Relaxed structures: amorphous Hf75Al16Nb9 oxide

A learned potential made each cell by melting and quenching, and DFT then relaxed it at 0 K.

A cell of the glass, with its volume free (Al5Hf25Nb3O65), relaxed in r2SCAN+rVV10:
98
Lattice="10.6958 0 0 0 10.6958 0 0 0 10.6958" pbc="T T T"
Hf 9.7 1.907 0.123
Hf 1.776 3.981 0.301
Hf 9.32 5.239 0.348
O 2.92 5.679 0.266
O 2.793 8.176 0.293
Hf 0.982 9.658 0.325
O 3.562 1.528 0.405
O 5.177 3.682 0.614
Hf 5.59 1.664 0.728
O 9.882 10.65 0.655
O 0.857 2.246 1.032
O 8.057 8.089 1.092
Hf 7.856 10.126 1.101
O 8.973 3.459 1.329
O 0.598 5.364 1.284
O 0.354 8.016 1.303
Hf 2.247 6.998 1.828
O 1.861 10.443 1.926
O 6.258 0.221 2.056
O 2.692 3.699 2.137
Hf 2.478 1.558 2.19
O 6.532 2.775 2.395
O 9.032 5.764 2.368
Hf 4.748 4.092 2.654
O 3.88 5.974 2.702
O 4.426 1.921 2.807
Hf 9.508 8.065 2.755
Al 10.662 5.361 2.949
O 8.653 9.905 2.906
Hf 8.025 3.853 3.107
O 6.439 5.15 3.414
O 0.641 6.854 3.469
O 2.948 8.101 3.459
Hf 6.205 1.222 3.864
O 0.334 4.006 3.864
O 8.25 1.939 4.044
O 10.693 9.31 4.028
O 2.266 1.943 4.424
O 6.034 7.815 4.448
O 8.754 7.454 4.459
Hf 4.253 6.716 4.604
O 4.036 4.237 4.668
Hf 1.498 8.273 4.823
O 4.642 0.133 4.887
Hf 2.021 3.993 4.851
O 7.139 10.379 4.899
Hf 9.209 10.493 4.899
O 8.448 4.495 4.975
Hf 7.338 6.298 5.139
O 6.237 2.639 5.351
O 2.301 6.18 5.409
Al 5.728 9.341 5.376
O 1.929 10.092 5.688
Nb 3.136 0.887 5.797
O 9.85 1.504 5.84
O 4.118 8.377 5.917
O 5.457 5.839 6.021
Nb 8.266 2.623 6.05
O 9.585 9.516 6.559
Hf 5.211 3.946 6.66
O 1.431 4.173 6.699
O 0.981 7.901 6.79
O 3.849 2.326 6.872
Al 1.403 6.057 7.078
O 7.974 6.748 7.062
O 9.536 3.57 7.244
O 7.155 4.067 7.157
O 5.995 9.714 7.159
O 1.634 1.213 7.329
O 7.639 1.398 7.346
Al 4.432 8.896 7.587
O 3.638 10.56 7.565
O 10.422 6.037 7.721
Hf 9.62 8.01 7.848
Hf 1.533 9.777 7.814
Hf 0.517 2.739 7.974
Hf 8.588 5.118 8.094
O 2.614 5.995 8.38
O 2.936 8.467 8.487
Hf 6.942 0.06 8.597
O 4.93 4.313 8.585
O 5.244 7.724 8.671
O 8.105 9.062 8.827
Hf 3.368 1.426 8.979
O 10.113 1.464 8.998
O 0.215 8.937 9.131
O 2.157 3.057 9.232
O 5.383 1.239 9.341
O 2.016 0.044 9.609
O 8.808 6.673 9.633
Nb 3.608 6.964 9.589
O 10.476 4.023 9.879
O 7.624 4.527 9.905
Al 5.831 4.657 10.017
Hf 6.941 7.77 10.008
O 6.311 9.612 10.433
O 5.535 6.323 10.555
O 7.663 1.224 10.659

A cell of the glass, with its volume free (Al5Hf25Nb3O65), relaxed in r2SCAN+rVV10:
98
Lattice="10.6918 0 0 0 10.6918 0 0 0 10.6918" pbc="T T T"
O 5.501 3.603 0.254
O 8.619 4.714 0.445
O 6.669 6.833 0.407
O 3.971 7.876 0.446
O 7.012 1.211 0.593
Hf 3.557 2.786 0.626
Hf 2.47 6.351 0.729
Hf 4.181 9.898 0.7
O 1.85 1.714 0.909
O 2.974 4.505 1.462
O 10.64 10.593 1.487
Hf 8.668 0.592 1.675
O 0.655 5.889 1.833
Hf 6.465 2.877 2.005
Al 6.804 6.563 2.125
O 8.514 2.775 2.216
Hf 9.592 4.775 2.156
O 4.584 2.254 2.411
O 8.056 9.371 2.446
O 0.324 3.474 2.601
O 8.57 6.685 2.553
O 4.603 10.243 2.578
O 3.005 6.743 2.659
Hf 0.902 1.466 2.757
O 6.581 4.93 2.774
O 7.187 0.947 3.135
O 5.959 7.752 3.103
Hf 1.942 4.77 3.254
O 2.191 0.192 3.465
O 9.789 0.845 3.478
O 2.333 2.803 3.652
Nb 8.732 8.173 3.829
Hf 6.167 9.859 3.753
Hf 3.633 1.359 4.055
O 9.026 4.323 4.238
O 10.494 8.332 4.244
Hf 8.649 2.221 4.285
Hf 4.265 7.103 4.256
O 6.67 3.001 4.404
O 3.475 5.117 4.578
O 5.319 0.628 4.93
O 0.687 5.481 4.874
Hf 7.196 4.903 4.968
O 7.806 9.442 5.042
O 8.05 6.881 5.147
O 2.698 7.724 5.28
O 5.058 8.822 5.276
O 10.478 2.573 5.351
O 5.556 6.003 5.447
Hf 0.912 7.397 5.643
O 4.084 2.682 5.807
Al 4.471 4.512 5.898
O 1.979 1.214 5.966
O 8.022 1.336 6.037
Hf 6.099 1.905 6.254
Hf 10.444 4.366 6.32
O 10.108 10.539 6.504
O 6.149 3.958 6.652
O 8.575 4.983 6.72
Nb 0.312 1.359 6.799
Al 5.011 9.309 6.997
Hf 8.168 10.062 7.002
O 9.201 8.222 7.195
O 6.194 -0.001 7.325
O 1.584 3.63 7.316
Hf 7.791 6.812 7.299
O 1.09 8.583 7.259
O 0.623 6.029 7.418
O 3.948 4.876 7.518
O 3.658 10.586 7.503
Hf 3.096 1.975 7.574
O 6.494 8.263 7.687
O 9.924 2.648 7.886
O 5.075 2.062 8.113
O 4.001 8.208 8.132
O 1.443 0.922 8.476
Hf 2.386 9.383 8.516
Nb 2.205 5.125 8.581
Hf 10.584 7.692 8.734
O 8.223 0.38 8.781
O 6.533 5.765 8.834
Hf 5.383 4.014 8.882
O 7.178 2.785 9.013
Al 8.784 2.095 9.122
O 8.885 6.68 9.134
O 3.288 3.255 9.303
Hf 6.2 0.8 9.448
O 1.734 7.235 9.524
O 0.065 9.461 9.498
Hf 5.222 7.438 9.599
O 3.891 5.754 9.787
O 1.331 4.774 10.076
O 5.69 9.502 10.063
Al 7.789 5.826 10.172
Hf 0.642 0.479 10.449
O 4.431 1.037 10.52
O 2.414 9.958 10.456
O 9.662 1.629 10.575

A cell of the glass, with its volume free (Al5Hf25Nb3O65), relaxed in r2SCAN+rVV10:
98
Lattice="10.6898 0 0 0 10.6898 0 0 0 10.6898" pbc="T T T"
O 10.281 8.033 0.139
O 4.508 9.961 0.083
O 10.458 10.439 0.192
Hf 8.792 0.994 0.337
O 6.139 4.966 0.333
Hf 3.685 8.209 0.57
O 7.79 9.672 0.628
O 5.522 7.366 0.719
O 3.072 4.119 0.884
Hf 10.017 6.21 0.997
Hf 5.197 0.693 1.35
O 9.428 2.557 1.38
Al 0.343 9.265 1.39
O 5.475 2.703 1.516
O 2.059 8.977 1.753
Hf 6.888 6.26 1.894
O 1.013 5.608 2.142
O 8.753 5.292 2.214
O 8.548 0.449 2.364
O 8.254 7.867 2.435
Nb 2.267 4.119 2.489
Al 7.682 9.551 2.456
O 3.682 0.652 2.608
O 3.867 7.679 2.6
O 0.424 0.026 2.715
O 10.683 7.991 2.672
O 5.935 9.814 2.713
O 1.203 2.645 2.77
Hf 10.001 1.778 3.025
Al 5.551 3.221 3.152
O 6.629 4.573 3.16
Hf 1.879 7.354 3.186
O 3.861 3.53 3.64
Hf 2.205 10.658 3.593
O 6.271 1.829 3.833
Al 8.292 4.577 3.831
O 2.85 5.672 3.766
O 6.316 7.014 3.805
Hf 5.023 8.486 4.074
O 9.355 3.233 4.286
Hf 9.373 7.95 4.265
O 7.907 9.493 4.372
O 2.583 8.836 4.517
O 8.767 6.08 4.679
O 0.702 6.989 5.001
Hf 6.706 0.415 5.063
O 1.97 0.961 5.274
Nb 3.51 4.769 5.339
O 10.515 9.376 5.294
O 5 10.122 5.344
O 1.59 3.986 5.481
O 8.827 0.893 5.594
O 5.255 5.24 5.63
O 7.457 4.265 5.717
Hf 7.101 6.431 5.915
O 5.546 7.754 6.034
Hf 8.804 2.801 6.321
O 8.549 7.912 6.394
Hf 1.469 8.613 6.39
O 6.694 2.021 6.549
Hf 0.653 5.534 6.47
O 2.863 6.109 6.504
O 3.898 3.235 6.556
Hf 1.979 2.289 6.68
Hf 9.061 9.867 6.696
O 7.009 10.218 7.003
O 0.041 2.239 7.108
Hf 5.858 3.833 7.107
O 9.706 4.629 7.091
O 3.119 9.175 7.22
Hf 5.123 9.071 7.484
O 0.99 7.129 7.733
O 0.259 9.812 7.697
O 6.724 5.611 7.796
O 1.461 4.471 8.192
O 4.974 0.226 8.393
O 2.271 1.256 8.435
O 8.414 2.666 8.362
Hf 6.847 1.093 8.477
O 5.734 2.84 8.823
Hf 10.294 3.639 8.842
Hf 2.692 6.233 8.759
O 6.791 8.257 8.794
O 8.735 10.513 8.844
O 4.337 5.047 9.04
O 4.311 7.631 8.959
Nb 0.698 0.245 9.187
Al 3.585 0.357 9.51
Hf 6.002 6.465 9.556
O 10.574 1.889 9.797
Hf 8.462 8.578 9.931
O 2.129 9.997 9.912
O 10.246 4.964 10.246
O 6.868 1.194 10.524
Hf 4.782 3.539 10.486
O 3.95 1.673 10.591
O 2.367 6.844 10.569
O 7.987 6.733 10.664

A cell of the glass, with its volume free (Al7Hf25Nb3O68), relaxed in r2SCAN+rVV10:
103
Lattice="10.7266 0 0 0 10.7266 0 0 0 10.7266" pbc="T T T"
O 7.494 3.487 0.148
Hf 1.066 0.784 0.218
O 9.591 1.202 0.446
Nb 10.361 6.226 0.457
Hf 1.946 4.136 0.574
Hf 8.924 9.084 0.667
Nb 5.553 7.147 1.019
O 0.174 9.781 0.967
O 9.653 4.829 1.322
O 3.642 8.011 1.333
O 1.199 2.436 1.408
O 7.053 8.547 1.432
O 2.657 10.663 1.367
O 1.382 5.962 1.533
Hf 5.397 1.61 1.688
O 9.947 7.627 1.86
Hf 7.738 4.219 1.953
O 6.968 6.139 2.146
O 7.235 1.058 2.2
Al 9.184 1.219 2.24
O 4.464 6.012 2.23
O 5.785 3.543 2.256
O 5.154 10.282 2.263
O 2.948 3.903 2.409
O 8.946 10.092 2.498
Al 10.711 9.118 2.702
Hf 2.586 6.895 2.915
O 8.842 2.831 2.981
O 1.697 8.766 3.008
O 3.868 1.607 3.147
Hf 6.959 9.904 3.098
O 0.065 0.982 3.215
Al 4.475 4.487 3.191
Hf 1.796 2.339 3.311
Hf 3.36 10.046 3.29
O 8.477 5.219 3.935
Al 7.34 6.538 3.858
O 0.661 3.884 3.96
O 3.855 8.19 4.096
O 7.496 8.244 4.155
O 1.006 6.51 4.404
O 2.141 0.522 4.53
O 3.432 5.651 4.455
O 10.3 9.186 4.487
O 5.061 3.622 4.684
Hf 9.537 3.736 4.727
O 4.708 10.615 4.903
O 6.078 6.094 4.996
O 7.39 10.691 5.018
Hf 0.236 0.274 5.24
Hf 4.164 1.836 5.249
O 2.558 3.018 5.242
O 9.602 1.75 5.442
Hf 1.827 4.895 5.516
Hf 4.189 7.253 5.86
Hf 0.295 7.705 5.864
O 7.915 3.456 6.004
Hf 7.729 8.93 6.146
Hf 6.164 4.479 6.207
O 9.023 7.375 6.181
O 5.759 8.539 6.203
Hf 7.798 1.435 6.365
O 5.819 2.065 6.444
O 0.036 4.36 6.451
O 0.794 9.502 6.573
Al 4.763 10.014 6.58
O 2.183 6.716 6.681
O 1.08 1.316 6.958
O 3.402 8.999 6.967
O 4.713 5.655 7.054
O 3.734 0.88 7.18
O 8.732 10.548 7.259
O 2.532 4.177 7.696
O 7.505 5.359 7.651
Hf 0.732 3.011 7.905
O 0.097 7.154 7.869
Hf 2.038 10.381 7.891
O 5.838 10.435 7.975
O 7.477 8.21 8.14
Hf 8.875 6.754 8.237
O 9.517 2.682 8.424
O 5.616 3.695 8.423
O 7.313 1.78 8.49
Hf 5.223 1.62 8.554
Al 1.72 6.989 8.612
Nb 3.982 4.912 8.75
Hf 7.854 3.841 9.003
O 0.244 0.156 9.115
Al 6.538 9.301 9.129
Hf 9.1 0.791 9.197
O 3.4 6.567 9.18
O 2.007 8.672 9.283
O 2.797 0.384 9.644
O 9.226 5.24 9.564
O 1.242 2.787 9.787
O 1.062 5.703 9.886
O 7.855 10.101 9.988
O 9.361 7.626 10.104
O 5.252 8.774 10.187
O 3.657 3.941 10.343
O 5.78 6.082 10.368
O 5.233 1.318 10.49
Hf 3.373 9.361 10.616

A cell of the glass, with its volume free (Al5Hf26Nb3O67), relaxed in r2SCAN+rVV10:
101
Lattice="10.7975 0 0 0 10.7975 0 0 0 10.7975" pbc="T T T"
O 9.2 3.229 0.234
O 1.169 9.153 0.271
O 4.869 0.318 0.537
O 4.122 2.839 0.605
O 0.027 5.59 0.722
O 5.487 6.298 0.664
O 7.042 1.821 0.895
O 2.306 0.625 1.037
O 7.088 9.599 1.217
Hf 4.188 4.759 1.342
Hf 5.507 8.261 1.27
O 2.226 4.749 1.366
O 8.21 5.392 1.402
O 3.732 8.924 1.762
Hf 0.421 10.785 1.765
Hf 8.034 3.35 1.98
Hf 5.237 1.81 2.128
O 6.003 3.966 2.078
O 9.297 0.291 2.259
Al 8.261 9.745 2.58
Hf 0.756 5.074 2.712
O 9.906 3.64 2.831
O 9.435 8.422 2.786
O 6.682 7.656 2.883
Hf 8.436 6.625 2.961
O 1.292 9.451 3.027
O 4.27 5.776 3.128
O 4.747 0.278 3.185
O 0.921 1.301 3.159
O 4.01 3.081 3.293
O 7.065 2.069 3.421
O 1.83 6.669 3.533
O 10.221 6.204 3.737
Hf 3.221 9.955 3.765
O 7.641 4.792 3.925
O 1.515 3.816 4.101
Hf 5.576 4.511 4.106
Hf 0.354 8.072 4.21
O 7.415 9.976 4.162
Hf 10.727 2.501 4.319
O 4.558 8.521 4.379
Al 7.604 0.901 4.612
Hf 3.411 6.81 4.796
O 8.193 7.119 4.985
Hf 6.478 8.148 4.951
O 9.272 1.273 5.126
Hf 3.046 2.705 5.116
O 2.258 8.625 5.184
O 3.225 0.597 5.266
O 5.62 6.267 5.275
O 5.185 3.07 5.415
O 3.37 4.868 5.694
O 10.652 9.327 5.703
Hf 8.352 5.242 5.847
O 1.023 1.946 5.921
O 10.064 4.25 5.895
O 0.694 6.816 6.14
O 6.676 0.983 6.154
Hf 10.463 0.408 6.614
O 7.32 3.919 6.769
O 6.961 8.482 6.949
O 3.263 7.26 6.99
Hf 1.43 8.452 7.144
O 3.737 2.307 7.184
Hf 5.87 2.689 7.249
O 8.688 10.264 7.169
Hf 0.197 5.295 7.31
O 1.455 10.537 7.269
Hf 3.289 0.387 7.411
O 4.858 9.822 7.434
O 9.126 6.297 7.518
Nb 6.869 10.402 7.507
Hf 3.661 5.332 7.636
O 1.907 4.54 8.064
O 9.971 1.711 8.173
O 5.168 6.736 8.276
O 5.196 4.241 8.352
Hf 8.636 8.151 8.39
Al 4.369 8.317 8.368
O 10.569 8.834 8.395
O 6.269 1.134 8.685
O 2.76 8.996 8.769
O 1.169 6.775 9.085
O 10.406 4.49 9.165
O 7.477 9.694 9.269
O 3.133 0.751 9.41
O 7.4 6.837 9.525
Nb 5.949 5.632 9.66
Nb 10.393 2.353 9.849
O 7.274 4.374 9.855
Al 0.352 8.117 9.944
O 3.626 5.314 10.061
O 4.89 8.746 10.132
O 1.457 2.922 10.242
Hf 1.549 5.041 10.196
O 9.527 7.511 10.222
Hf 9.015 5.483 10.355
Hf 6.636 0.268 10.596
O 10.562 0.787 10.713
Al 2.83 1.889 10.72
Hf 3.095 9.836 10.721

A cell of the glass, with its volume free (Al5Hf25Nb3O65), relaxed in r2SCAN+rVV10:
98
Lattice="10.4933 0 0 0 10.4933 0 0 0 10.4933" pbc="T T T"
O 0.38 2.716 0.653
O 2.886 3.311 0.73
O 9.214 7.551 0.678
O 0.581 0.343 0.882
O 9.877 4.925 0.861
O 3.394 0.889 1.141
Hf 0.245 8.899 1.201
O 6.848 5.172 1.326
O 5.612 9.699 1.296
O 8.423 2.326 1.54
Al 3.745 9.644 1.476
Hf 7.152 0.561 1.588
Hf 1.275 4.514 1.576
O 5.847 2.107 1.717
Hf 7.553 7.065 1.716
Al 4.079 2.452 1.833
O 2.162 8.89 1.945
O 9.055 10.27 2.099
O 2.755 5.831 2.227
Hf 10.257 1.535 2.367
O 4.657 4.104 2.413
Hf 6.727 3.706 2.773
O 5.292 7.258 2.768
O 1.055 2.983 3.065
O 7.526 8.43 3.148
O 8.62 6.213 3.191
O 0.056 8.42 3.151
Nb 4.227 5.74 3.292
O 4.101 9.686 3.299
O 0.555 5.339 3.374
Al 5.795 8.894 3.377
O 6.613 0.101 3.532
O 1.233 0.566 3.646
O 3.728 1.967 3.665
O 8.53 3.728 3.886
Hf 1.943 9.126 3.975
Hf 9.1 9.513 4.093
O 6.047 5.046 4.179
O 9.213 1.09 4.337
Nb 9.574 5.356 4.429
O 6.291 2.413 4.451
Hf 2.01 2.215 4.641
Hf 5.02 0.715 4.665
O 3.566 5.033 4.983
O 2.734 7.437 4.971
O 5.632 9.046 5.274
Hf 8.035 2.344 5.423
O 0.344 9.3 5.368
O 3.208 9.945 5.578
O 1.5 3.881 5.83
O 8.014 6.071 5.812
O 0.264 6.334 5.827
O 8.493 8.656 5.797
Al 2.037 5.713 5.89
Al 4.024 8.309 5.946
Hf 5.428 4.941 6.113
O 5.073 6.878 6.092
O 9.44 3.601 6.287
O 1.626 1.362 6.48
O 4.653 1.44 6.51
Hf 6.888 7.773 6.573
O 6.935 3.654 6.843
O 7.417 1.069 6.869
Nb 10.364 8.267 6.9
Hf 0.609 2.876 7.427
O 4.361 3.84 7.406
Hf 3.251 0.241 7.499
Hf 8.485 5.056 7.49
O 1.589 8.228 7.485
O 2.537 5.833 7.649
O 4.075 8.753 7.761
O 6.556 6.022 7.855
Hf 5.759 2.381 8.142
O 9.365 6.881 8.084
O 6.94 9.072 8.065
O 9.792 9.581 8.086
Hf 8.318 0.339 8.489
O 10.231 4.384 8.631
O 9.895 1.765 8.738
O 2.144 2.785 8.735
O 4.932 0.642 8.905
O 2.105 0.068 9.056
Hf 3.263 4.455 9.118
Hf 2.754 7.582 9.062
O 7.473 2.214 9.296
O 8.064 4.887 9.523
O 4.221 6.208 9.603
O 5.191 3.724 9.678
Hf 5.682 9.262 9.687
Hf 6.133 5.56 9.856
Hf 10.235 6.221 9.859
O 0.994 7.877 10.089
Hf 9.09 3.198 10.159
O 1.667 5.456 10.167
O 7.484 10.265 10.239
Hf 1.928 1.501 10.382
O 6.505 7.47 10.448
O 3.804 8.755 10.374
